Relaxed crystal structures

Bi2Ge2O7 (C2/m), relaxed in r2SCAN:
{"group": "C2/m", "cell": {"a": 7.324, "b": 9.102, "c": 4.935, "beta": 99.45}, "sites": [["Bi", "4g", 0, 0.2992, 0], ["Ge", "4i", 0.2296, 0, 0.4336], ["O", "2c", 0, 0, 0.5], ["O", "4i", 0.3816, 0, 0.7513], ["O", "8j", 0.2614, 0.1588, 0.2494]]}
